Relaxed surfaces of NdMnO4 (I41/amd)

Miller indices refer to the conventional cell with roughly a = 7.3 Å, c = 6.4 Å. A slab's termination, or an adsorbate's site, needn't be the most stable one. Unless it was free, the lattice is the bulk crystal's, which may come from another functional.

A (100) slab (6 Mn, 6 Nd and 24 O atoms), relaxed in r2SCAN:
36
Lattice="6.3752 0 0 0 7.325 0 0 0 25.4411" pbc="T T F"
O 0.285 1.831 7.792
O 6.092 5.494 7.791
O 4.437 0.543 8.97
Mn 5.564 1.831 9.003
O 4.437 3.119 8.97
O 1.939 4.206 8.97
Mn 0.81 5.494 9.003
O 1.939 6.782 8.97
Nd 2.334 1.831 9.133
Nd 4.041 5.494 9.133
O 0.222 1.831 10.371
O 6.152 5.494 10.371
O 2.874 1.831 11.428
O 3.501 5.494 11.429
O 5.028 0.53 12.721
Nd 0.759 1.831 12.721
Mn 3.964 1.831 12.721
O 5.028 3.133 12.721
O 1.346 4.192 12.721
Mn 2.411 5.494 12.721
Nd 5.615 5.494 12.721
O 1.346 6.795 12.721
O 2.874 1.831 14.013
O 3.501 5.494 14.013
O 0.222 1.831 15.07
O 6.152 5.494 15.07
Nd 2.334 1.831 16.308
Nd 4.041 5.494 16.308
Mn 5.564 1.831 16.438
Mn 0.81 5.494 16.438
O 4.437 0.543 16.471
O 4.437 3.119 16.471
O 1.939 4.206 16.471
O 1.939 6.782 16.471
O 0.285 1.831 17.649
O 6.092 5.494 17.65

A (101) slab (6 Mn, 6 Nd and 24 O atoms), relaxed in r2SCAN:
36
Lattice="6.0818 0 0 -1.6707 5.8478 0 0 0 32.0733" pbc="T T F"
O -0.808 2.903 7.81
Mn 4.967 3.135 9.327
O 3.626 4.147 9.594
O 4.753 1.63 10.239
O 0.273 3.754 10.239
Nd 2.05 5.335 10.573
Nd 0.363 2.02 11.879
O 2.168 3.621 12.288
O 3.73 5.692 12.288
O 2.322 0.542 12.447
O 4.859 3.217 13.054
Mn 3.509 4.234 13.092
Mn 2.16 0.665 14.131
O 0.817 1.678 14.283
O 3.302 4.391 14.749
O 3.507 1.273 14.958
O 0.275 5.051 14.958
Nd 5.196 2.962 15.465
Nd 2.088 5.307 16.609
O 5.448 1.148 17.116
O 0.927 3.218 17.116
O 3.982 3.878 17.325
O 2.056 0.743 17.791
Mn 0.713 1.756 17.943
Mn 3.774 4.034 18.981
O 2.425 5.052 19.019
O 0.55 1.879 19.627
O 3.553 2.577 19.786
O -0.966 4.648 19.786
Nd 2.509 0.401 20.195
Nd 5.233 2.934 21.501
O 4.202 0.79 21.834
O 0.929 4.515 21.834
O 3.658 4.122 22.48
Mn 2.316 5.134 22.746
O 2.007 5.368 24.262

A (310) slab (10 Mn, 10 Nd and 40 O atoms), relaxed in r2SCAN:
60
Lattice="6.3752 0 0 -3.1876 11.5818 0 0 0 28.4065" pbc="T T F"
O 3.639 7.234 7.791
O 1.289 8.631 8.517
Mn 2.456 7.522 8.924
O 2.975 3.62 8.961
Nd -0.735 7.437 9.117
O 1.39 6.214 9.326
O -1.165 5.219 9.67
O 3.467 0.133 10.102
Mn 4.05 4.021 10.114
Nd 0.917 4.061 10.238
O 3.513 7.961 10.229
O 5.172 2.789 10.486
O 1.262 1.752 10.788
Mn 2.378 0.542 11.248
O -0.27 8.248 11.256
Nd 5.523 0.604 11.364
O 3.022 4.444 11.411
O -1.956 10.908 11.629
O 1.855 9.918 12.073
O 0.342 4.802 12.406
Nd -2.391 8.698 12.438
O 3.406 1.002 12.533
Mn 0.806 8.676 12.492
O 1.891 7.452 12.903
O 4.563 6.441 13.223
O -0.33 1.337 13.54
Mn -0.756 5.203 13.632
Nd 2.448 5.221 13.638
O -0.28 9.095 13.704
O 4.546 3.975 14.047
O 1.827 2.975 14.361
O 3.466 9.436 14.704
Mn 0.754 1.746 14.774
Nd 3.926 1.728 14.769
O 0.328 5.614 14.866
O 1.81 0.509 15.183
O 1.294 11.08 15.504
O 2.967 5.949 15.873
Mn 2.38 9.856 15.915
O -0.343 2.148 16.001
Nd -0.798 9.835 15.97
O 1.331 8.615 16.335
O -1.233 7.624 16.778
O 3.351 2.505 16.996
Nd 0.85 6.346 17.042
Mn 3.995 6.408 17.159
O 3.456 10.285 17.151
O -1.264 5.198 17.618
O 1.201 4.161 17.92
Nd 5.456 2.889 18.169
O -0.327 10.572 18.179
Mn 2.323 2.929 18.293
O 2.907 6.817 18.305
O 1.164 1.731 18.737
O 4.984 0.737 19.082
Nd -2.454 11.096 19.291
O 3.398 3.331 19.445
Mn 0.73 11.011 19.484
O 1.897 9.901 19.891
O -0.453 11.297 20.616

A (211) slab (8 Mn, 8 Nd and 32 O atoms, net moment 0.9 μB), relaxed in r2SCAN:
48
Lattice="6.0818 0 0 -1.0698 9.6516 0 0 0 30.9527" pbc="T T F"
O 1.79 6.701 7.85
Mn 2.168 6.106 9.248
O 2.215 4.421 9.265
O 3.501 6.795 9.973
O 0.794 6.235 10.333
O 4.972 2.191 10.611
Nd 0.621 3.898 10.844
Nd 5.195 7.358 11.452
O 4.997 5.016 12.004
O 4.193 9.429 12.03
Mn 5.074 1.48 12.089
O 2.293 4.294 12.423
O 0.378 2.259 12.706
Mn 3.634 5.132 12.999
O 3.484 6.811 13.038
O 3.68 1.584 13.074
O 0.536 7.457 13.369
Nd 2.41 8.866 13.733
Nd 1.973 2.835 14.419
O 3.855 4.421 14.491
O 1.789 0.432 14.933
Mn 0.594 6.551 14.928
O 0.786 4.796 15.045
O 4.126 9.332 15.299
O 2.001 7.432 15.542
Mn 0.452 0.484 15.964
O 0.205 2.148 16.018
O 5.328 6.575 16.069
O 3.275 2.609 16.466
Nd 5.138 4.269 16.57
Nd 3.614 7.779 17.11
O -0.454 9.35 17.455
O 3.731 0.226 17.919
O 3.422 5.466 17.879
Mn 3.537 1.903 17.953
O 0.665 4.763 18.292
O 4.844 2.766 18.555
Mn 2.043 5.566 18.882
O 1.852 7.27 18.881
O 2.181 2.008 18.964
Nd 0.959 9.341 19.54
Nd 0.461 3.113 20.119
O 2.171 4.87 20.363
O 0.259 0.756 20.549
O 3.643 0.216 21.026
Mn 5.026 0.883 21.712
O 5.004 2.569 21.735
O 5.461 0.235 23.071

A (110) slab (4 Mn, 4 Nd and 16 O atoms), relaxed in r2SCAN:
24
Lattice="6.0818 0 0 -2.7405 5.4294 0 0 0 25.1251" pbc="T T F"
O 0.618 0.054 7.73
O 4.094 2.661 7.73
Mn -2.055 4.072 8.605
Nd 2.356 1.357 8.791
O 2.623 3.674 9.547
O -0.652 4.471 9.547
O 4.037 0.931 10.365
O 0.674 1.783 10.365
Nd 0.986 4.072 11.236
Mn -0.685 1.357 11.281
O -0.896 2.748 12.195
O 2.867 5.396 12.195
O 2.144 2.748 12.929
O -0.173 5.396 12.929
Mn 2.356 1.357 13.844
Nd -2.055 4.072 13.889
O 0.997 0.931 14.76
O 3.715 1.783 14.76
O -0.417 3.673 15.578
O 2.389 4.471 15.578
Nd -0.685 1.357 16.333
Mn 0.986 4.072 16.519
O 3.659 0.054 17.395
O 1.053 2.661 17.395
